Relaxed crystal structures

Li2SnBr6 (R-3), relaxed in r2SCAN+rVV10:
{"group": "R-3", "cell": {"a": 6.663, "c": 18.709}, "sites": [["Li", "6c", 0, 0, 0.3322], ["Sn", "3a", 0, 0, 0], ["Br", "18f", 0.0033, 0.324, 0.0808]]}

Sr2CaBr6 (R-3), relaxed in r2SCAN+rVV10:
{"group": "R-3", "cell": {"a": 7.676, "c": 18.553}, "sites": [["Sr", "6c", 0, 0, 0.3278], ["Ca", "3a", 0, 0, 0], ["Br", "18f", 0.0099, 0.3237, 0.0842]]}

Sr2CaBr6 (Pnnm), relaxed in r2SCAN+rVV10:
{"group": "Pnnm", "cell": {"a": 6.709, "b": 7.035, "c": 13.493}, "sites": [["Ca", "2a", 0, 0, 0], ["Sr", "4e", 0, 0, 0.3333], ["Br", "4g", 0.2453, 0.3403, 0], ["Br", "8h", 0.2571, 0.354, 0.3406]]}

Sr2CaBr6 (Pnnm), relaxed in r2SCAN:
{"group": "Pnnm", "cell": {"a": 6.789, "b": 7.094, "c": 13.609}, "sites": [["Ca", "2a", 0, 0, 0], ["Sr", "4e", 0, 0, 0.3334], ["Br", "4g", 0.2539, 0.3331, 0], ["Br", "8h", 0.2658, 0.3464, 0.3405]]}

Sr2CaBr6 (Pbcn), relaxed in r2SCAN+rVV10:
{"group": "Pbcn", "cell": {"a": 20.753, "b": 8.148, "c": 7.489}, "sites": [["Ca", "4c", 0, 0.3525, 0.25], ["Sr", "8d", 0.3369, 0.3297, 0.275], ["Br", "8d", 0.082, 0.1042, 0.1041], ["Br", "8d", 0.4215, 0.0947, 0.0647], ["Br", "8d", 0.7529, 0.0899, 0.0443]]}

BaCa2Br6 (C2/c), relaxed in r2SCAN+rVV10:
{"group": "C2/c", "cell": {"a": 14.828, "b": 11.851, "c": 7.705, "beta": 115.95}, "sites": [["Ba", "4e", 0, 0.1759, 0.25], ["Ca", "8f", 0.233, 0.42, 0.9149], ["Br", "8f", 0.1266, 0.263, 0.0286], ["Br", "8f", 0.1269, 0.0481, 0.6743], ["Br", "8f", 0.1337, 0.3936, 0.5041]]}

Sr2CaBr6 (P321), relaxed in r2SCAN+rVV10:
{"group": "P321", "cell": {"a": 12.748, "c": 6.806}, "sites": [["Ca", "1a", 0, 0, 0], ["Ca", "2d", "1/3", "2/3", 0.4932], ["Sr", "3e", 0.3579, 0, 0], ["Sr", "3f", 0.6924, 0, 0.5], ["Br", "6g", 0.1264, 0.9133, 0.7585], ["Br", "6g", 0.4209, 0.542, 0.7376], ["Br", "6g", 0.2241, 0.7707, 0.2488]]}

Sr2CaBr6 (P21/c), relaxed in r2SCAN+rVV10:
{"group": "P2_1/c", "cell": {"a": 7.062, "b": 7.549, "c": 21.759, "beta": 97.79}, "sites": [["Ca", "4e", 0.2804, 0.0492, 0.732], ["Sr", "4e", 0.2859, 0.0484, 0.0681], ["Sr", "4e", 0.2815, 0.049, 0.397], ["Br", "4e", 0.1123, 0.4005, 0.0992], ["Br", "4e", 0.1061, 0.3975, 0.4285], ["Br", "4e", 0.0844, 0.3759, 0.7601], ["Br", "4e", 0.4343, 0.7666, 0.1687], ["Br", "4e", 0.4262, 0.7701, 0.4979], ["Br", "4e", 0.4297, 0.769, 0.8274]]}

Sr2CaBr6 (Pnma), relaxed in r2SCAN+rVV10:
{"group": "Pnma", "cell": {"a": 11.2, "b": 13.713, "c": 7.663}, "sites": [["Ca", "4c", 0.8304, 0.25, 0.1355], ["Sr", "8d", 0.8314, 0.5839, 0.1345], ["Br", "4c", 0.1064, 0.25, 0.1274], ["Br", "8d", 0.1099, 0.5889, 0.118], ["Br", "4c", 0.6251, 0.25, 0.8922], ["Br", "8d", 0.6218, 0.5899, 0.8763]]}

BaMg2Br6 (P-31m), relaxed in r2SCAN+rVV10:
{"group": "P-31m", "cell": {"a": 6.922, "c": 6.883}, "sites": [["Ba", "1a", 0, 0, 0], ["Mg", "2d", "1/3", "2/3", 0.5], ["Br", "6k", 0.3721, 0, 0.278]]}
